Relaxed structures: amorphous In18Sn14Te68

A learned potential made each cell by melting and quenching, and DFT then relaxed it at 0 K.

A cell of the glass, with its volume free (In18Sn14Te68), relaxed in r2SCAN+rVV10:
100
Lattice="15.2466 0 0 0 15.2466 0 0 0 15.2466" pbc="T T T"
In 0.548 9.689 0.084
Sn 11.896 10.59 0.18
Te 3.491 12.886 0.215
Te 13.618 7.923 0.295
Sn 7.059 9.899 0.411
Te 1.342 1.771 0.651
Te 4.059 2.297 0.698
Sn 13.348 3.769 0.797
Sn 9.261 0.641 1.546
Te 1.627 6.234 1.505
Te 10.531 4.037 1.636
In 1.364 13.942 1.601
Te 7.42 6.112 1.818
Te 10.087 6.944 2.049
Te 9.325 9.997 2.103
Te 6.937 14.286 2.087
Te 13.148 1.192 2.309
Te 4.934 9.907 2.259
Te 0.742 11.124 2.509
Te 13.366 12.084 2.733
Te 3.9 5.32 2.818
Te 13.156 8.215 3.197
In 0.591 1.978 3.411
Te 6.999 2.422 3.415
Sn 4.338 0.768 3.594
In 15.181 6.391 3.749
In 6.466 8.046 3.668
Sn 7.061 11.769 4.085
Sn 11.195 14.378 4.171
In 11.262 3.747 4.328
Te 1.361 14.657 4.318
Te 2.916 3.341 4.622
Te 14.102 3.939 4.774
Te 2.66 9.195 5.273
In 7.187 4.436 5.368
Te 8.292 9.257 5.454
In 13.855 11.273 5.519
In 7.783 0.76 5.665
Te 10.691 1.468 5.787
Te 5.243 6.508 5.75
Te 8.933 13.375 5.796
Te 9.749 5.586 5.883
Te 4.808 12.338 5.933
Te 1.515 6.788 6.06
Te 12.566 8.875 6.216
Te 13.187 13.936 6.343
Te 5.093 15.049 6.386
Te 1.121 10.901 6.913
Te 1.647 1.558 7.012
Te 6.889 8.016 7.58
Te 7.076 2.756 7.666
Sn 14.924 8.275 7.977
Sn 14.067 2.016 8.105
Te 3.045 3.589 8.297
In 11.265 13.49 8.355
Te 14.137 4.995 8.456
Te 10.359 10.817 8.522
In 9.428 4.345 8.594
Te 10.695 6.979 9.277
Te 7.696 12.12 9.32
Te 0.083 12.813 9.334
Te 4.654 12.73 9.362
Te 9.233 15.207 9.459
Te 3.813 10.034 9.553
Sn 2.1 14.999 9.69
Te 11.058 2.232 9.811
Te 2.446 7.125 10.009
Te 4.562 2.285 10.252
Sn 0.967 4.269 10.499
Sn 5.256 6.037 10.508
Te 15.216 1.493 10.787
In 12.025 10.676 10.82
Te 12.894 13.462 10.823
Te 7.844 4.347 11.101
Sn 12.91 6.217 11.114
Te 14.14 8.892 11.258
Sn 1.794 10.955 11.492
In 9.039 6.98 11.574
Te 6.597 8.462 11.568
In 8.495 11.949 12.041
Te 3.575 13.384 11.952
Te 10.053 14.363 12.247
Te 2.952 3.01 12.423
In 10.118 3.252 12.591
In 2.206 6.934 12.823
Te 10.223 9.857 12.834
Te 6.571 0.556 12.887
Te 15.178 5.294 13.128
Te 4.532 5.198 13.308
Te 10.975 5.93 13.412
Te 12.687 2.296 13.553
Te 14.338 11.488 13.598
Te 6.381 11.846 13.832
Te 2.977 9.335 13.983
Te 15.146 14.054 14.335
Te 6.895 7.379 14.353
Te 8.078 2.241 14.535
Te 10.473 13.55 15.101
In 12.71 15.187 15.102
In 5.195 15.034 15.224

A cell of the glass, with its volume free (In18Sn14Te68), relaxed in r2SCAN+rVV10:
100
Lattice="15.1268 0 0 0 15.1268 0 0 0 15.1268" pbc="T T T"
Te 4.15 11.637 0.006
Te 5.064 7.799 0.226
Te 0.026 13.687 0.237
Sn 13.718 8.668 0.318
In 14.764 1.582 0.46
Te 9.425 1.065 0.733
Te 9.154 12.919 0.666
Te 11.284 6.984 0.892
Te 9.972 3.906 0.957
Te 8.146 9.809 1.39
Te 12.553 11.229 1.757
Te 14.394 4.788 1.966
Te 3.246 4.839 2.06
Te 7.02 7.329 2.245
Te 12.385 0.516 2.327
Te 5.41 0.431 2.455
Sn 7.399 2.722 2.478
In 7.171 13.431 2.615
Te 1.404 1.307 2.662
In 3.573 11.835 2.732
In 12.092 3.311 2.765
Te 2.274 7.609 2.821
Te 1.2 10.427 2.899
In 10.448 10.07 3.116
Sn 13.978 7.431 3.443
Te 10.909 7.321 3.677
Te 5.32 4.62 3.928
Te 6.07 11.089 3.907
Sn 1.271 3.955 4.041
Sn 14.409 12.412 4.162
Te 14.352 0.669 4.317
Te 3.341 14.155 4.526
Sn 4.705 7.726 4.733
Te 9.181 14.037 4.699
Te 9.146 2.183 4.978
Te 9.437 11.236 5.494
Te 11.649 3.968 5.571
Te 14.177 5.678 5.809
Te 13.647 10.007 5.752
Te 2.591 6.187 6.114
Te 7.716 5.155 6.271
In 5.176 12.516 6.284
Te 1.284 13.207 6.312
Te 12.436 13.997 6.301
Te 6.93 14.877 6.399
Te 3.416 10.011 6.747
Te 4.512 1.701 6.974
Te 0.535 2.254 7.098
Te 6.948 7.813 7.143
Te 10.691 8.142 7.173
In 0.707 10.496 7.538
Sn 11.69 11.372 7.534
Sn 10.349 0.68 7.685
In 13.147 3.105 8.028
In 13.222 7.228 8.007
In 14.628 14.734 8.198
Sn 6.006 3.745 8.288
Te 6.769 10.746 8.315
In 9.754 5.712 8.455
Te 3.738 5.576 8.577
Te 4.117 13.725 8.969
In 2.695 2.711 9.201
Te 8.814 2.936 9.206
Te 0.604 7.98 9.186
Te 8.641 13.806 9.164
Sn 4.534 9.15 9.335
Te 14.42 12.046 9.466
Te 12.519 0.927 9.766
Te 12.269 5.17 9.782
Te 7.782 7.096 10.065
In 6.285 0.093 10.177
Sn 8.913 9.899 10.198
Te 1.595 0.14 10.326
Te 0.772 4.28 10.731
Te 5.21 2.62 10.917
Te 3.835 11.733 10.888
Te 11.972 9.406 10.997
Te 10.236 13.141 11.38
Sn 14.564 8.574 11.724
In 1.132 12.53 11.68
Te 9.716 2.533 11.805
Te 4.57 5.659 11.831
Sn 15.082 1.804 12.033
Te 3.063 8.021 12.57
Te 7.238 10.068 12.589
Te 9.123 6.357 12.758
Te 13.966 13.874 12.88
Te 6.068 14.562 12.985
In 8.117 12.651 13.193
Te 13.932 6.383 13.279
Sn 1.802 5.355 13.352
Te 0.971 10.219 13.465
In 7.713 1.677 13.592
Te 12.928 2.594 13.724
Te 11.822 10.389 13.679
Te 2.039 2.019 13.939
In 6.523 5.945 13.862
In 9.461 8.805 14.198
Te 2.73 14.036 14.587
Te 5.993 3.405 15.001

A cell of the glass, with its volume free (In18Sn14Te68), relaxed in r2SCAN+rVV10:
100
Lattice="15.2969 0 0 0 15.2969 0 0 0 15.2969" pbc="T T T"
Te 13.935 8.457 0.074
Te 7.466 3.983 0.153
Te 3.785 6.113 0.155
Sn 6.506 9.457 0.417
Te 11.43 4.978 0.536
In 9.896 2.555 0.7
In 4.766 3.46 0.72
Te 4.494 13.784 0.664
Te 0.361 3.999 0.767
Te 13.326 0.481 1.597
In 13.682 12.949 1.727
In 12.012 9.353 1.899
Te 2.275 14.787 1.949
Te 3.763 9.448 2.043
Te 7.674 7.164 2.261
Te 7.559 11.546 2.299
Te 1.011 12.332 2.515
Te 0.964 5.983 3.064
Te 9.406 14.709 3.08
Te 6.774 0.155 3.265
Te 4.322 2.523 3.321
Te 10.22 2.09 3.429
Te 11.92 11.689 3.455
Sn 9.437 5.34 3.666
Te 11.839 7.212 3.738
Sn 4.556 7.162 3.801
Sn 5.252 11.007 3.77
Sn 8.716 9.315 4.053
In 13.591 1.351 4.301
Te 0.18 9.629 4.275
In 1.939 3.693 4.403
Te 6.449 4.139 4.781
Te 1.099 0.894 4.962
Te 3.964 12.947 5.287
Te 13.421 3.974 5.357
Te 1.925 7.331 5.621
Te 6.15 9.043 5.6
In 13.166 8.739 5.682
Sn 14.872 12.097 5.761
Te 8.514 12.422 5.754
In 6.5 14.502 5.918
Te 12.025 14.951 5.9
Te 8.14 6.178 6.167
Sn 10.959 2.738 6.713
Te 2.51 4.76 6.909
Te 12.3 11.068 7.047
Sn 3.754 10.547 7.105
In 6.506 2.819 7.283
Te 4.48 0.837 7.387
Te 8.519 0.827 7.655
Te 0.836 1.252 7.719
Te 10.247 5.586 7.912
Te 13.767 7.122 7.927
Sn 14.823 4.033 7.985
In 13.491 0.32 8.136
Te 9.189 8.927 8.11
Te 1.163 11.425 8.248
Te 8.402 11.601 8.401
In 0.394 8.805 9.056
Te 5.887 4.81 9.187
Te 5.678 11.623 9.186
Te 12.237 2.52 9.292
Sn 11.831 9.385 9.401
Te 4.351 8.893 9.782
Te 13.917 13.302 9.763
In 5.122 0.506 10.132
In 8.477 5.369 10.192
Te 2.189 6.982 10.26
Te 7.86 15.221 10.3
Te 11.333 13.921 10.786
Te 3.362 13.69 10.899
Te 0.343 2.063 11.321
Te 10.466 11.345 11.277
In 0.68 14.561 11.387
Te 4.803 3.113 11.499
Te 14.606 9.974 11.512
Te 9.665 3.356 11.649
Te 8.256 7.87 11.589
Te 13.843 5.684 11.805
Te 11.394 7.204 11.76
In 4.752 9.196 12.549
Sn 0.694 7.759 12.843
Te 13.35 1.582 12.908
In 7.317 2.689 12.903
Te 6.329 11.393 13.335
Sn 12.33 9.755 13.37
Te 5.803 6.741 13.475
In 3.515 12.554 13.637
Sn 1.997 4.54 13.69
Te 7.445 15.278 13.734
Te 9.606 6.486 13.855
Te 2.475 9.913 13.944
Te 0.547 13.406 13.902
Te 3.473 1.919 14
Te 10.138 0.397 14.205
In 13.504 4.156 14.178
Te 12.691 12.625 14.358
Sn 0.403 0.839 15.057
Te 9.992 12.425 15.069
Te 9.85 9.605 15.22

A cell of the glass, with its volume free (In18Sn14Te68), relaxed in r2SCAN+rVV10:
100
Lattice="15.2166 0 0 0 15.2166 0 0 0 15.2166" pbc="T T T"
Sn 13.324 11.132 0.162
In 3.505 0.401 0.294
Te 6.161 10.363 0.439
Sn 14.287 5.39 0.656
Sn 8.021 7.901 0.842
Sn 10.445 1.868 1.022
In 3.955 4.68 0.978
Te 11.05 6.446 0.981
Te 10.679 11.932 1.14
Te 0.763 1.431 1.321
Te 2.779 13.123 1.355
Te 7.084 13.453 1.365
Te 5.302 2.263 1.514
Te 13.014 8.268 2.014
Te 14.83 11.336 2.545
Te 8.298 0.481 2.62
Te 12.51 15.051 2.641
Te 7.236 5.301 2.69
Te 2.698 9.24 3.089
Sn 0.528 14.174 3.09
In 11.237 10.086 3.263
Te 5.268 10.128 3.391
Sn 9.775 6.182 3.545
In 4.712 13.018 3.509
Te 14.394 4.02 3.604
Te 3.246 5.378 3.628
Te 8.684 9.02 3.566
Sn 10.151 13.713 3.827
In 4.408 2.654 4.229
Te 10.07 3.262 4.192
In 12.641 1.967 4.396
Sn 5.646 6.568 4.903
Te 12.887 11.692 4.929
Te 1.946 1.508 5.054
Te 5.756 15.213 5.129
Te 2.381 12.637 5.362
Te 11.467 7.28 5.629
Te 7.652 11.693 5.734
In 2.329 9.851 5.808
In 13.521 5.231 5.967
Te 14.692 9.196 6.095
Te 9.823 0.043 6.3
In 8.544 3.901 6.508
Te 5.723 4 6.467
Te 13.806 1.259 6.908
Te 0.588 6.682 6.883
In 3.546 14.792 6.85
Te 9.068 6.663 6.994
Te 1.75 3.329 7.302
Te 4.122 8.397 7.422
Te 11.368 11.524 7.413
In 5.982 10.449 7.654
Sn 7.567 13.807 7.71
In 12.077 14.314 7.773
Te 12.625 3.573 8.087
Te 15.162 12.932 8.184
Te 9.265 2.327 8.779
Sn 13.776 10.561 8.844
Te 4.89 12.839 8.752
Te 2.771 1.265 9.024
Te 6.86 0.996 9.115
Te 12.068 6.737 9.151
Te 8.462 9.958 9.205
In 14.815 6.704 9.667
Te 6.763 6.118 9.794
Te 0.829 9.258 10.124
Te 8.732 12.594 10.085
Te 1.146 4.445 10.307
In 1.019 14.045 10.516
Te 12.279 14.495 10.616
Te 14.462 1.055 10.834
Sn 9.187 4.748 10.784
Te 3.042 6.584 10.779
Te 12.161 10.78 11.327
Te 3.785 14.428 11.299
In 7.24 8.731 11.479
Te 4.54 9.399 11.491
Sn 5.121 4.546 11.648
In 11.578 8.055 11.584
Te 10.166 1.021 11.847
Te 12.314 4.308 12.184
Te 7.872 2.85 12.664
Te 9.218 7.135 12.825
Sn 14.734 9.75 12.795
Te 2.716 1.333 12.914
Te 13.793 6.813 12.954
Te 0.635 12.506 12.971
Te 7.91 11.164 13.341
In 2.756 6.92 13.567
Sn 3.858 11.157 13.828
In 15.085 0.996 13.868
Te 13.409 13.789 13.923
Te 5.441 6.188 14.233
Te 6 14.415 14.271
Te 10.381 14.854 14.271
Te 13.045 3.008 14.52
Te 9.989 9.738 14.525
Te 1.632 4.486 14.558
Te 1.798 9.212 14.771
Te 8.475 3.978 15.171

A cell of the glass, with its volume free (In18Sn14Te68), relaxed in r2SCAN+rVV10:
100
Lattice="15.2163 0 0 0 15.2163 0 0 0 15.2163" pbc="T T T"
Te 13.396 5.401 0.101
Te 7.132 13.722 0.292
Te 13.561 10.122 0.688
Te 2.098 3.245 0.917
Te 1.682 12.562 0.964
In 9.926 15.082 1.001
Te 12.36 1.68 1.077
Te 8.663 10.465 1.204
Te 14.431 15.066 1.215
Te 5.551 6.578 1.328
Sn 11.744 7.277 1.604
In 12.811 12.663 1.773
Te 6.32 2.631 1.892
Te 0.943 10.036 1.9
Sn 0.533 5.648 2.164
Te 10.026 4.716 2.54
In 5.788 12.673 2.585
Sn 8.621 7.464 2.937
Te 3.215 13.729 2.93
Te 8.315 1.191 3.135
Te 10.504 13.206 3.342
Te 6.293 9.992 3.487
In 4.955 5.282 3.845
Te 2.765 7.074 3.814
Te 14.955 3.362 3.898
Te 15.105 0.052 4.013
Te 13.808 7.513 3.97
Te 3.779 2.72 4.41
Te 14.51 12.565 4.433
Te 6.796 14.421 4.677
Te 10.36 8.838 4.989
In 8.996 4.367 5.139
Te 7.072 6.456 5.266
Te 2.483 11.112 5.342
In 13.473 5.165 5.414
In 12.136 13.457 5.736
Sn 8.631 11.09 5.778
Sn 5.029 9.845 6.118
In 1.605 7.196 6.3
Sn 1.659 3.144 6.364
Te 14.942 9.359 6.376
Te 12.196 0.986 6.464
Sn 5.164 1.203 6.567
Te 7.906 2.218 6.711
Te 5.05 12.699 6.73
Te 11.185 4.693 6.953
Te 0.434 0.637 7.119
In 10.952 7.522 7.439
Te 10.975 11.65 7.584
Te 0.134 5.235 7.681
Te 4.745 5.443 7.734
Te 7.409 9.306 7.843
Sn 9.404 14.164 7.841
Te 1.749 10.712 8.055
Te 3.43 8.085 8.281
Te 13.59 8.041 8.473
Te 2.67 15.173 8.721
Te 3.551 2.925 8.76
Te 14.285 13.134 8.929
Te 6.795 13.372 8.851
Te 7.349 5.814 9.089
In 11.89 1.057 9.259
Sn 7.159 2.972 9.436
Te 9.928 7.186 10.1
In 6.217 10.519 10.132
Te 10.002 2.966 10.34
Te 14.298 2.115 10.396
Te 10.707 14.031 10.573
Te 3.784 11.925 10.776
In 0.599 14.858 10.753
Te 12.435 5.967 10.875
Te 0.746 9.155 10.888
Sn 14.336 11.449 11.133
Te 5.15 7.823 11.212
Te 11.891 10.236 11.509
Te 6.25 0.196 11.659
In 9.043 0.708 11.796
Te 0.902 5.433 12.026
Te 7.918 11.438 12.16
Te 2.554 1.377 12.338
In 3.194 9.538 12.411
Te 7.316 7.278 12.944
Sn 13.192 7.948 12.975
In 5.42 12.878 13.021
Te 0.139 13.181 12.991
Te 13.292 1.969 13.165
Te 5.51 3.769 13.21
Sn 11.369 4.493 13.355
In 0.656 3.144 13.705
Te 1.822 7.097 14.06
Te 10.407 7.51 14.108
Te 9.071 1.958 14.323
In 7.012 9.728 14.259
Sn 6.116 1.125 14.447
Te 10.704 10.634 14.401
Te 11.403 13.428 14.425
Te 3.433 15.027 14.42
Te 4.39 10.634 14.786
In 3.744 5.173 14.878
Sn 7.568 4.803 15.193

A cell of the glass, with its volume free (In18Sn14Te68), relaxed in r2SCAN+rVV10:
100
Lattice="15.3019 0 0 0 15.3019 0 0 0 15.3019" pbc="T T T"
Te 14.91 9.528 0.023
Te 11.494 0.717 0.08
Sn 8.843 10.94 0.197
Sn 4.497 12.86 1.007
Te 7.253 13.235 1.015
Te 3.057 15.271 0.952
Te 13.292 7.409 1.054
In 13.981 0.267 1.264
In 6.231 3.466 1.327
Te 11.576 11.826 1.305
Te 11.033 5.081 1.411
Te 0.455 2.427 1.629
Te 2.772 8.735 1.713
Te 8.838 8.453 1.775
Te 3.674 4.379 2.027
Te 14.451 11.467 1.957
Sn 9.765 2.281 2.165
Te 5.523 8.574 2.202
In 11.493 9.166 2.373
Te 5.373 0.828 2.88
Te 7.794 4.491 3.458
Te 4.206 12.055 3.629
Sn 1.629 13.501 3.579
Te 13.636 14.483 3.859
Te 9.35 15.028 3.887
Sn 14.803 9.227 3.956
Te 12.027 2.664 4.077
Sn 5.044 5.911 4.219
In 6.723 13.664 4.179
In 3.346 2.438 4.306
Te 0.539 3.508 4.35
Te 8.194 11.133 4.648
Sn 10.938 12.418 4.594
Sn 6.993 2.213 5.136
Te 12.14 9.439 5.092
Te 2.131 6.761 5.216
Te 12.178 5.187 5.324
In 15.095 0.98 5.512
Te 0.844 11.361 5.625
Te 2.392 15.274 5.782
In 11.103 0.8 6.111
Te 4.83 3.733 6.339
Te 9.51 6.256 6.288
Te 6.892 7.505 6.71
Te 4.311 10.648 6.682
Te 5.963 14.715 6.882
Te 1.127 4.748 7.109
Sn 7.092 10.288 7.075
Te 14.296 12.57 7.304
Te 9.036 2.254 7.412
In 3.154 8.136 7.468
Te 10.855 13.552 7.485
Te 13.514 1.653 7.708
Sn 13.455 4.55 7.983
In 8.402 14.692 8.334
Te 0.675 8.704 8.68
Sn 4.622 12.762 8.834
Te 2.153 2.288 8.921
Te 12.161 7.986 8.995
Te 10.17 10.013 8.962
Sn 1.118 11.694 9.025
In 9.97 6.027 9.075
Te 5.161 7.046 9.059
Te 7.422 11.748 9.439
Te 10.552 3.311 9.648
Te 12.712 14.869 10.227
Te 2.057 15.034 10.216
Te 6.533 2.997 10.579
Te 8.11 6.752 10.993
Te 4.089 10.359 10.988
Te 8.504 0.183 11.166
In 2.024 3.974 11.16
Sn 1.629 8.779 11.379
In 13.168 9.065 11.43
Te 14.516 4.644 11.494
Te 3.451 6.397 11.47
In 9.148 9.29 11.53
Te 15.036 11.244 11.598
Te 13.639 1.648 11.898
Te 5.957 14.11 11.88
Te 12.239 12.998 12.197
Te 3.258 12.601 12.422
Te 10.873 4.555 12.539
Te 9.453 13.125 12.46
In 0.861 0.616 12.625
In 5.288 1.479 12.594
In 8.091 3.928 12.713
Te 14.908 7.216 12.735
Te 11.259 9.75 13.332
Te 7.014 10.246 13.323
Te 2.835 2.547 13.507
Te 2.952 7.321 14.462
Te 7.383 1.76 14.649
Te 14.961 3.879 14.638
Te 7.079 5.674 14.735
Sn 9.868 6.86 14.691
In 5.661 8.136 14.688
In 12.187 3.387 14.758
Te 0.576 14.147 14.833
Te 3.108 10.954 14.867
